Relaxed structures: Pnma Cr3C(001) on Ibam Ba2ZnAs2(110)

3 cells of Cr3C(001) on 2 of Ba2ZnAs2(110), with [010] along [001]; the film is strained by −0.2% and −3.0% in the plane and +2.3% along its normal. The learned potential PET-MAD placed the film on the substrate, for up to three pairs of terminations. DFT then relaxed up to 6 Å on each side of the interface, with the rest of the substrate held and the rest of the film rigid, and the same atoms of each slab alone.

The interface (32 As, 32 Ba, 36 C, 108 Cr and 16 Zn atoms), relaxed in r2SCAN+rVV10:
224
Lattice="6.543 0 0 0 15.0958 0 0 0 51.2" pbc="T T F"
Ba 6.538 1.226 6.706
Ba 3.267 8.774 6.706
As 3.27 1.229 7.376
As 6.541 8.777 7.376
Ba 3.269 4.401 8.246
Ba 6.541 11.948 8.246
As 6.539 3.68 8.681
As 3.268 11.228 8.681
Zn 1.689 1.819 9.297
Zn 4.849 1.82 9.301
Zn 1.578 9.368 9.301
Zn 4.96 9.367 9.297
As 3.271 7.455 9.762
As 6.542 15.003 9.762
Ba 6.54 6.683 10.132
Ba 3.269 14.231 10.132
As 3.269 2.52 11.148
As 6.541 10.068 11.148
Ba 0 2.568 11.947
Ba 3.272 10.116 11.947
Ba 3.272 5.565 12.635
Ba 0 13.113 12.635
As 0 5.617 13.461
As 3.272 13.165 13.461
Ba 3.272 1.344 14.338
Ba 0 8.892 14.338
As 0 0.643 14.779
As 3.272 8.191 14.779
Zn 1.636 6.272 15.353
Zn 4.907 6.272 15.353
Zn 1.636 13.82 15.353
Zn 4.907 13.82 15.353
As 3.272 4.354 15.927
As 0 11.902 15.927
Ba 0 3.653 16.368
Ba 3.272 11.201 16.368
As 0 6.928 17.245
As 3.272 14.476 17.245
Ba 3.272 6.98 18.072
Ba 0 14.528 18.072
Ba 3.272 2.429 18.759
Ba 0 9.977 18.759
As 0 2.481 19.586
As 3.272 10.029 19.586
Ba 0 5.755 20.463
Ba 3.272 13.303 20.463
As 3.272 5.054 20.904
As 0 12.602 20.904
Zn 1.636 3.136 21.478
Zn 4.907 3.136 21.478
Zn 1.636 10.684 21.478
Zn 4.907 10.684 21.478
As 3.272 1.218 22.052
As 0 8.766 22.052
Ba 0 0.517 22.493
Ba 3.272 8.065 22.493
As 0 3.791 23.37
As 3.272 11.339 23.37
Ba 3.272 3.844 24.196
Ba 0 11.392 24.196
Ba 0 6.84 24.884
Ba 3.272 14.388 24.884
As 6.444 14.375 25.399
As 3.505 6.965 25.757
Ba 3.543 10.118 26.337
Ba 0.159 2.47 26.686
As 3.505 1.894 27.069
As 0.366 9.606 27.22
Zn 1.792 7.38 27.352
Zn 0.949 14.05 27.491
Zn 4.992 14.894 27.693
As 0.451 5.491 28.066
As 3.058 12.935 28.133
Zn 5.933 7.642 28.301
Ba 3.688 4.978 29.017
Ba 5.794 12.148 29.559
Ba 2.505 0.601 29.889
Ba 2.291 10.079 30.018
As 5.366 8.061 30.662
As 5.525 2.667 30.78
Cr 0.9 3.106 32.34
C 2.196 6.766 32.279
Cr 0.842 8.116 32.325
Cr 3.536 8.118 32.338
C 2.207 11.841 32.313
Cr 5.52 14.606 32.309
C 2.235 1.755 32.392
Cr 3.571 3.111 32.362
Cr 5.487 4.558 32.358
Cr 5.469 9.696 32.371
Cr 0.867 13.211 32.44
Cr 3.571 13.19 32.406
Cr 0.906 5.646 33.127
Cr 3.496 5.636 33.107
Cr 5.465 7.181 33.061
Cr 0.909 10.701 33.126
Cr 3.516 10.702 33.15
Cr 0.932 0.619 33.173
Cr 3.538 0.625 33.185
Cr 5.504 2.179 33.215
Cr 5.48 12.236 33.178
C 2.211 4.167 33.508
C 2.199 9.199 33.496
C 2.241 14.239 33.556
C 5.501 0.36 34.113
C 5.482 5.408 34.14
C 5.49 10.428 34.198
Cr 2.218 2.37 34.505
Cr 2.211 7.394 34.484
Cr 0.202 8.84 34.537
Cr 2.225 12.44 34.525
Cr 0.22 3.834 34.572
Cr 4.212 3.837 34.581
Cr 4.213 8.855 34.56
Cr 0.204 13.889 34.594
Cr 4.236 13.886 34.581
Cr 0.21 1.307 35.419
Cr 4.235 1.31 35.416
Cr 2.213 4.868 35.38
Cr 0.194 6.355 35.399
Cr 4.228 6.356 35.401
Cr 2.204 9.882 35.379
Cr 0.212 11.377 35.415
Cr 4.222 11.377 35.415
Cr 2.219 14.92 35.413
C 5.492 2.859 35.814
C 5.482 7.901 35.829
C 5.491 12.921 35.837
C 2.225 1.582 36.384
C 2.219 6.608 36.369
C 2.224 11.633 36.382
Cr 0.972 3.112 36.833
Cr 3.464 3.122 36.826
Cr 5.499 4.6 36.832
Cr 0.973 8.142 36.826
Cr 3.458 8.149 36.823
Cr 5.496 9.636 36.829
Cr 0.973 13.163 36.843
Cr 3.467 13.178 36.839
Cr 5.495 14.663 36.853
Cr 3.478 0.583 37.649
Cr 3.478 5.615 37.649
Cr 3.478 10.647 37.649
Cr 0.976 0.621 37.674
Cr 5.472 2.07 37.656
Cr 0.976 5.653 37.674
Cr 5.472 7.102 37.656
Cr 0.976 10.685 37.674
Cr 5.472 12.133 37.656
C 2.204 4.09 38.099
C 2.204 9.122 38.099
C 2.204 14.154 38.099
C 5.519 0.349 38.686
C 5.519 5.381 38.686
C 5.519 10.413 38.686
Cr 2.257 2.371 39.127
Cr 0.203 3.816 39.109
Cr 4.243 3.86 39.134
Cr 2.257 7.403 39.127
Cr 0.203 8.848 39.109
Cr 4.243 8.892 39.134
Cr 2.257 12.435 39.127
Cr 0.203 13.88 39.109
Cr 4.243 13.923 39.134
Cr 2.227 4.889 39.934
Cr 2.227 9.921 39.934
Cr 2.227 14.953 39.934
Cr 0.201 1.324 39.985
Cr 4.26 1.319 39.984
Cr 0.201 6.356 39.985
Cr 4.26 6.351 39.984
Cr 0.201 11.388 39.985
Cr 4.26 11.383 39.984
C 5.5 2.867 40.434
C 5.5 7.899 40.434
C 5.5 12.931 40.434
C 2.231 1.572 40.948
C 2.231 6.604 40.948
C 2.231 11.636 40.948
Cr 0.994 3.138 41.399
Cr 3.471 3.134 41.409
Cr 5.507 4.6 41.423
Cr 0.994 8.17 41.399
Cr 3.471 8.166 41.409
Cr 5.507 9.632 41.423
Cr 0.994 13.202 41.399
Cr 3.471 13.198 41.409
Cr 5.507 14.664 41.423
Cr 0.993 0.627 42.256
Cr 3.471 0.627 42.258
Cr 5.507 2.068 42.313
Cr 0.993 5.659 42.256
Cr 3.471 5.659 42.258
Cr 5.507 7.1 42.313
Cr 0.993 10.691 42.256
Cr 3.471 10.691 42.258
Cr 5.507 12.132 42.313
C 2.23 4.058 42.712
C 2.23 9.09 42.712
C 2.23 14.122 42.712
C 5.505 0.275 43.281
C 5.505 5.307 43.281
C 5.505 10.339 43.281
Cr 2.228 2.315 43.738
Cr 0.285 3.825 43.681
Cr 4.177 3.826 43.681
Cr 2.228 7.347 43.738
Cr 0.285 8.857 43.681
Cr 4.177 8.858 43.681
Cr 2.228 12.379 43.738
Cr 0.285 13.889 43.681
Cr 4.177 13.89 43.681
Cr 0.293 1.322 44.387
Cr 4.163 1.327 44.378
C 5.503 2.695 44.446
Cr 0.293 6.354 44.387
Cr 4.163 6.358 44.378
C 5.503 7.727 44.446
Cr 0.293 11.386 44.387
Cr 4.163 11.39 44.378
C 5.503 12.759 44.446
Cr 2.226 4.961 44.486
Cr 2.226 9.993 44.486
Cr 2.226 15.025 44.486

The strained slab of Pnma Cr3C(001) alone (36 C and 108 Cr atoms), relaxed in r2SCAN+rVV10:
144
Lattice="6.543 0 0 0 15.0958 0 0 0 25.6" pbc="T T F"
C 2.174 1.833 6.713
C 2.174 6.865 6.713
C 2.174 11.897 6.713
Cr 0.816 3.184 6.824
Cr 3.53 3.184 6.823
Cr 5.443 4.65 6.753
Cr 0.816 8.216 6.824
Cr 3.53 8.216 6.823
Cr 5.443 9.682 6.753
Cr 0.817 13.248 6.823
Cr 3.53 13.248 6.823
Cr 5.443 14.714 6.753
Cr 0.875 0.699 7.527
Cr 3.472 0.698 7.527
Cr 0.875 5.731 7.527
Cr 3.472 5.73 7.527
Cr 0.875 10.763 7.527
Cr 3.472 10.761 7.527
Cr 5.444 2.24 7.625
Cr 5.444 7.271 7.625
Cr 5.444 12.303 7.625
C 2.174 4.247 7.934
C 2.174 9.279 7.934
C 2.174 14.311 7.934
C 5.447 0.412 8.538
C 5.447 5.444 8.538
C 5.447 10.476 8.538
Cr 2.176 2.433 8.91
Cr 2.176 7.465 8.91
Cr 2.176 12.497 8.91
Cr 0.178 3.887 8.972
Cr 4.171 3.89 8.979
Cr 0.178 8.919 8.973
Cr 4.171 8.922 8.979
Cr 0.178 13.951 8.973
Cr 4.171 13.954 8.979
Cr 0.167 1.361 9.823
Cr 4.185 1.363 9.82
Cr 2.171 4.922 9.804
Cr 0.167 6.393 9.823
Cr 4.185 6.395 9.819
Cr 2.171 9.954 9.804
Cr 0.167 11.425 9.823
Cr 4.185 11.427 9.82
Cr 2.171 14.986 9.804
C 5.448 2.915 10.222
C 5.448 7.947 10.222
C 5.448 12.979 10.222
C 2.182 1.641 10.789
C 2.182 6.673 10.789
C 2.182 11.705 10.789
Cr 0.93 3.165 11.245
Cr 3.425 3.175 11.24
Cr 0.93 8.197 11.245
Cr 3.425 8.207 11.241
Cr 0.93 13.229 11.245
Cr 3.425 13.239 11.24
Cr 5.457 4.651 11.256
Cr 5.457 9.683 11.256
Cr 5.457 14.715 11.256
Cr 3.437 0.642 12.058
Cr 0.935 0.68 12.083
Cr 5.432 2.129 12.065
Cr 0.935 5.712 12.083
Cr 3.437 5.674 12.058
Cr 5.432 7.161 12.065
Cr 0.935 10.744 12.083
Cr 3.437 10.706 12.058
Cr 5.432 12.193 12.065
C 2.164 4.149 12.507
C 2.164 9.181 12.507
C 2.164 14.213 12.507
C 5.478 0.408 13.095
C 5.478 5.44 13.095
C 5.478 10.472 13.095
Cr 2.217 2.43 13.535
Cr 0.162 3.875 13.517
Cr 4.202 3.919 13.542
Cr 2.217 7.462 13.535
Cr 0.162 8.907 13.517
Cr 4.202 8.95 13.542
Cr 2.217 12.494 13.535
Cr 0.162 13.939 13.517
Cr 4.202 13.982 13.542
Cr 2.186 4.948 14.343
Cr 2.186 9.98 14.343
Cr 2.186 15.012 14.343
Cr 0.16 1.383 14.394
Cr 4.22 1.378 14.393
Cr 0.16 6.415 14.394
Cr 4.22 6.41 14.393
Cr 0.16 11.447 14.394
Cr 4.22 11.442 14.393
C 5.46 2.926 14.843
C 5.46 7.958 14.843
C 5.46 12.99 14.843
C 2.19 1.631 15.357
C 2.19 6.663 15.357
C 2.19 11.695 15.357
Cr 0.953 3.197 15.808
Cr 3.43 3.193 15.817
Cr 5.467 4.659 15.831
Cr 0.953 8.229 15.808
Cr 3.43 8.225 15.817
Cr 5.467 9.691 15.831
Cr 0.953 13.261 15.808
Cr 3.43 13.257 15.817
Cr 5.467 14.723 15.831
Cr 0.953 0.686 16.665
Cr 3.43 0.686 16.666
Cr 5.467 2.127 16.722
Cr 0.953 5.718 16.665
Cr 3.43 5.718 16.666
Cr 5.467 7.159 16.722
Cr 0.953 10.749 16.665
Cr 3.43 10.75 16.666
Cr 5.467 12.191 16.722
C 2.19 4.117 17.121
C 2.19 9.149 17.121
C 2.19 14.181 17.121
C 5.464 0.334 17.69
C 5.464 5.366 17.69
C 5.464 10.398 17.69
Cr 2.188 2.374 18.146
Cr 0.245 3.884 18.089
Cr 4.136 3.885 18.09
Cr 2.188 7.406 18.146
Cr 0.245 8.916 18.089
Cr 4.136 8.917 18.09
Cr 2.188 12.438 18.146
Cr 0.245 13.948 18.089
Cr 4.136 13.949 18.09
Cr 0.253 1.381 18.795
Cr 4.123 1.385 18.787
Cr 0.253 6.413 18.795
Cr 4.123 6.417 18.787
Cr 0.253 11.445 18.795
Cr 4.123 11.449 18.787
C 5.463 2.754 18.855
Cr 2.186 5.02 18.895
C 5.463 7.786 18.855
Cr 2.186 10.052 18.895
C 5.463 12.818 18.855
Cr 2.186 15.084 18.895

The interface (32 As, 32 Ba, 36 C, 108 Cr and 16 Zn atoms), relaxed in r2SCAN+rVV10:
224
Lattice="6.543 0 0 0 15.0958 0 0 0 51.84" pbc="T T F"
Ba 6.538 1.226 6.726
Ba 3.267 8.774 6.726
As 3.27 1.229 7.395
As 6.541 8.777 7.395
Ba 3.269 4.401 8.266
Ba 6.541 11.948 8.266
As 6.539 3.68 8.7
As 3.268 11.228 8.7
Zn 1.689 1.819 9.316
Zn 4.849 1.82 9.32
Zn 1.578 9.368 9.32
Zn 4.96 9.367 9.316
As 3.271 7.455 9.781
As 6.542 15.003 9.781
Ba 6.54 6.683 10.152
Ba 3.269 14.231 10.152
As 3.269 2.52 11.168
As 6.541 10.068 11.168
Ba 0 2.568 11.967
Ba 3.272 10.116 11.967
Ba 3.272 5.565 12.654
Ba 0 13.113 12.654
As 0 5.617 13.481
As 3.272 13.165 13.481
Ba 3.272 1.344 14.358
Ba 0 8.892 14.358
As 0 0.643 14.799
As 3.272 8.191 14.799
Zn 1.636 6.272 15.373
Zn 4.907 6.272 15.373
Zn 1.636 13.82 15.373
Zn 4.907 13.82 15.373
As 3.272 4.354 15.947
As 0 11.902 15.947
Ba 0 3.653 16.388
Ba 3.272 11.201 16.388
As 0 6.928 17.265
As 3.272 14.476 17.265
Ba 3.272 6.98 18.091
Ba 0 14.528 18.091
Ba 3.272 2.429 18.779
Ba 0 9.977 18.779
As 0 2.481 19.605
As 3.272 10.029 19.605
Ba 0 5.755 20.482
Ba 3.272 13.303 20.482
As 3.272 5.054 20.923
As 0 12.602 20.923
Zn 1.636 3.136 21.497
Zn 4.907 3.136 21.497
Zn 1.636 10.684 21.497
Zn 4.907 10.684 21.497
As 3.272 1.218 22.071
As 0 8.766 22.071
Ba 0 0.517 22.512
Ba 3.272 8.065 22.512
As 0 3.791 23.389
As 3.272 11.339 23.389
Ba 3.272 3.844 24.216
Ba 0 11.392 24.216
Ba 0 6.84 24.903
Ba 3.272 14.388 24.903
As 0.178 14.629 25.702
As 3.252 6.685 26.155
As 0.01 9.294 26.876
Ba 3.274 10.13 26.888
As 3.448 2.07 27.04
Ba 0.113 2.909 26.962
Zn 4.977 0.07 27.282
Zn 1.767 0.168 27.592
Zn 5.054 7.245 27.795
Zn 1.517 7.353 27.875
As 3.464 13.252 27.999
Ba 0.177 12.995 29.206
As 0.029 5.904 29.322
Ba 3.27 4.779 29.474
As 0.393 1.216 29.714
Ba 6.352 9.217 29.988
Ba 3.589 0.511 30.053
As 3.074 8.63 30.574
Cr 6.347 5.638 31.873
Cr 1.707 7 31.944
Cr 6.378 0.483 31.978
Cr 1.618 2.115 31.954
Cr 1.829 12.017 32.042
Cr 6.411 10.838 32.081
Cr 4.134 12.468 32.092
Cr 4.117 2.415 32.186
Cr 4.258 7.231 32.164
Cr 4.395 9.56 32.728
Cr 1.789 4.365 32.755
Cr 4.423 4.547 32.833
Cr 1.892 9.43 32.755
Cr 1.763 14.383 32.79
Cr 6.327 2.879 32.911
Cr 6.26 12.952 32.882
Cr 4.421 14.6 32.879
Cr 6.348 7.946 32.961
C 2.941 0.948 33.09
C 2.997 5.97 33.091
C 3.108 11.054 33.203
C 6.402 4.738 33.714
C 6.403 9.775 33.772
C 6.381 14.783 33.806
Cr 1.102 1.22 34.209
Cr 3.113 2.723 34.179
Cr 1.124 6.273 34.188
Cr 3.126 7.728 34.198
Cr 1.145 11.314 34.228
Cr 5.102 11.314 34.231
Cr 3.124 12.818 34.233
Cr 5.11 1.249 34.257
Cr 5.142 6.266 34.268
Cr 3.076 0.246 35.045
Cr 1.078 3.778 35.046
Cr 3.089 5.259 35.028
Cr 3.113 10.279 35.044
Cr 5.133 3.789 35.064
Cr 1.115 8.817 35.06
Cr 5.12 8.825 35.064
Cr 1.085 13.846 35.087
Cr 5.112 13.856 35.101
C 6.394 2.225 35.486
C 6.409 7.266 35.474
C 6.388 12.291 35.472
C 3.124 3.532 36.048
C 3.124 8.549 36.06
C 3.118 13.598 36.08
Cr 6.398 0.497 36.508
Cr 1.866 1.996 36.506
Cr 4.362 1.985 36.508
Cr 6.404 5.527 36.509
Cr 1.868 7.025 36.511
Cr 4.371 7.016 36.51
Cr 6.391 10.555 36.502
Cr 1.867 12.049 36.514
Cr 4.368 12.033 36.503
Cr 6.37 3.028 37.327
Cr 1.874 4.476 37.345
Cr 4.375 4.515 37.32
Cr 6.37 8.06 37.327
Cr 1.874 9.508 37.345
Cr 4.375 9.547 37.32
Cr 6.37 13.092 37.327
Cr 1.874 14.54 37.345
Cr 4.375 14.579 37.32
C 3.102 1.008 37.77
C 3.102 6.04 37.77
C 3.102 11.072 37.77
C 6.417 4.749 38.357
C 6.417 9.78 38.357
C 6.417 14.812 38.357
Cr 5.141 1.238 38.805
Cr 1.101 1.282 38.78
Cr 3.155 2.727 38.798
Cr 1.101 6.314 38.78
Cr 5.141 6.27 38.805
Cr 3.155 7.759 38.798
Cr 1.101 11.345 38.78
Cr 5.141 11.302 38.805
Cr 3.155 12.791 38.798
Cr 3.151 0.21 39.615
Cr 1.1 3.797 39.632
Cr 5.142 3.756 39.608
Cr 3.151 5.242 39.615
Cr 1.1 8.829 39.632
Cr 5.142 8.788 39.608
Cr 3.151 10.274 39.615
Cr 5.142 13.82 39.608
Cr 1.1 13.861 39.632
C 6.405 2.229 40.102
C 6.405 7.261 40.102
C 6.405 12.293 40.102
C 3.125 3.523 40.626
C 3.125 8.555 40.626
C 3.125 13.587 40.626
Cr 1.866 1.972 41.037
Cr 1.866 7.004 41.037
Cr 1.866 12.036 41.037
Cr 6.403 0.484 41.089
Cr 4.393 1.973 41.05
Cr 6.403 5.516 41.089
Cr 4.393 7.005 41.05
Cr 6.403 10.548 41.089
Cr 4.393 12.037 41.05
Cr 1.869 4.454 41.927
Cr 4.392 4.454 41.92
Cr 1.869 9.486 41.927
Cr 4.392 9.486 41.92
Cr 1.869 14.518 41.927
Cr 4.392 14.518 41.92
Cr 6.402 3.034 41.979
Cr 6.402 8.066 41.979
Cr 6.402 13.098 41.979
C 3.126 1 42.244
C 3.126 6.032 42.244
C 3.126 11.064 42.244
C 6.402 4.79 42.99
C 6.402 9.821 42.99
C 6.402 14.853 42.99
Cr 1.162 1.265 43.305
Cr 5.1 1.262 43.31
Cr 1.162 6.297 43.305
Cr 5.1 6.294 43.31
Cr 1.162 11.329 43.305
Cr 5.1 11.326 43.31
Cr 3.132 2.705 43.366
Cr 3.132 7.737 43.366
Cr 3.132 12.769 43.366
Cr 3.131 0.285 44.082
C 6.403 2.389 44.14
Cr 3.131 5.317 44.082
C 6.403 7.421 44.14
Cr 3.131 10.349 44.082
C 6.403 12.453 44.14
Cr 1.222 3.731 44.168
Cr 5.042 3.731 44.17
Cr 1.222 8.763 44.168
Cr 5.042 8.763 44.17
Cr 1.222 13.795 44.168
Cr 5.042 13.795 44.17
C 3.133 3.703 44.963
C 3.133 8.735 44.963
C 3.133 13.767 44.963

The strained slab of Pnma Cr3C(001) alone (36 C and 108 Cr atoms), relaxed in r2SCAN+rVV10:
144
Lattice="6.543 0 0 0 15.0958 0 0 0 26.88" pbc="T T F"
Cr 6.425 0.551 6.982
Cr 6.425 5.583 6.982
Cr 6.424 10.615 6.982
Cr 1.852 2.279 7.068
Cr 4.358 2.383 7.087
Cr 1.853 7.312 7.069
Cr 4.359 7.414 7.087
Cr 1.853 12.347 7.069
Cr 4.36 12.443 7.087
Cr 1.844 4.506 7.745
Cr 1.844 9.538 7.744
Cr 1.841 14.573 7.745
Cr 4.481 4.577 7.765
Cr 4.481 9.609 7.765
Cr 4.481 14.638 7.765
Cr 6.405 2.96 7.879
Cr 6.404 7.992 7.879
Cr 6.405 13.023 7.88
C 3.136 1.061 8.133
C 3.136 6.094 8.133
C 3.135 11.126 8.133
C 6.435 4.816 8.772
C 6.435 9.848 8.772
C 6.434 14.88 8.772
Cr 1.186 1.333 9.184
Cr 5.127 1.337 9.196
Cr 3.159 2.851 9.182
Cr 1.186 6.364 9.183
Cr 5.127 6.37 9.196
Cr 3.16 7.883 9.182
Cr 1.186 11.396 9.183
Cr 5.127 11.402 9.197
Cr 3.161 12.915 9.182
Cr 3.147 0.343 10.044
Cr 3.147 5.375 10.044
Cr 3.147 10.407 10.044
Cr 1.142 3.865 10.055
Cr 5.164 3.87 10.055
Cr 1.142 8.897 10.055
Cr 5.164 8.902 10.055
Cr 1.143 13.929 10.055
Cr 5.164 13.934 10.056
C 6.428 2.313 10.44
C 6.429 7.345 10.44
C 6.429 12.377 10.44
C 3.162 3.617 11.042
C 3.162 8.649 11.042
C 3.162 13.681 11.042
Cr 6.435 0.586 11.479
Cr 1.906 2.078 11.489
Cr 4.409 2.068 11.485
Cr 6.435 5.618 11.479
Cr 1.906 7.11 11.489
Cr 4.409 7.1 11.485
Cr 6.435 10.65 11.479
Cr 1.906 12.142 11.488
Cr 4.409 12.132 11.485
Cr 6.409 3.114 12.301
Cr 1.913 4.562 12.319
Cr 4.415 4.601 12.293
Cr 6.409 8.146 12.301
Cr 1.913 9.594 12.319
Cr 4.415 9.633 12.293
Cr 6.409 13.178 12.301
Cr 1.913 14.626 12.319
Cr 4.415 14.665 12.293
C 3.141 1.094 12.743
C 3.141 6.125 12.743
C 3.141 11.158 12.743
C 6.456 4.835 13.33
C 6.456 9.866 13.33
C 6.456 14.898 13.33
Cr 5.18 1.324 13.778
Cr 1.14 1.367 13.753
Cr 3.194 2.813 13.771
Cr 1.14 6.399 13.753
Cr 5.18 6.356 13.778
Cr 3.194 7.845 13.771
Cr 1.14 11.431 13.753
Cr 5.18 11.388 13.778
Cr 3.194 12.877 13.771
Cr 3.191 0.296 14.588
Cr 5.181 3.842 14.582
Cr 1.139 3.883 14.605
Cr 3.191 5.328 14.588
Cr 1.139 8.915 14.605
Cr 5.181 8.873 14.582
Cr 3.191 10.36 14.588
Cr 1.139 13.947 14.605
Cr 5.181 13.905 14.582
C 6.445 2.315 15.076
C 6.445 7.347 15.076
C 6.445 12.379 15.076
C 3.165 3.609 15.599
C 3.165 8.641 15.599
C 3.165 13.673 15.599
Cr 1.905 2.058 16.01
Cr 4.432 2.059 16.024
Cr 1.905 7.09 16.01
Cr 4.432 7.09 16.024
Cr 1.905 12.122 16.01
Cr 4.432 12.123 16.024
Cr 6.442 0.57 16.062
Cr 6.442 5.602 16.062
Cr 6.442 10.634 16.062
Cr 1.909 4.54 16.9
Cr 4.431 4.54 16.894
Cr 1.909 9.572 16.9
Cr 4.431 9.572 16.894
Cr 1.909 14.604 16.9
Cr 4.431 14.604 16.894
Cr 6.441 3.12 16.952
Cr 6.441 8.152 16.952
Cr 6.441 13.184 16.952
C 3.165 1.086 17.218
C 3.165 6.118 17.218
C 3.165 11.15 17.218
C 6.441 4.875 17.963
C 6.441 9.907 17.963
C 6.441 14.939 17.963
Cr 5.139 1.348 18.283
Cr 1.201 1.351 18.278
Cr 3.171 2.791 18.34
Cr 1.201 6.383 18.278
Cr 5.139 6.38 18.283
Cr 3.171 7.823 18.34
Cr 1.201 11.415 18.278
Cr 5.139 11.412 18.283
Cr 3.171 12.855 18.34
Cr 3.171 0.371 19.055
C 6.442 2.475 19.113
Cr 1.262 3.817 19.142
Cr 5.081 3.817 19.144
Cr 3.171 5.403 19.055
C 6.442 7.507 19.113
Cr 1.262 8.849 19.142
Cr 5.081 8.849 19.144
Cr 3.171 10.435 19.055
C 6.442 12.539 19.113
Cr 1.262 13.881 19.142
Cr 5.081 13.881 19.144
C 3.172 3.789 19.937
C 3.172 8.821 19.937
C 3.172 13.853 19.937
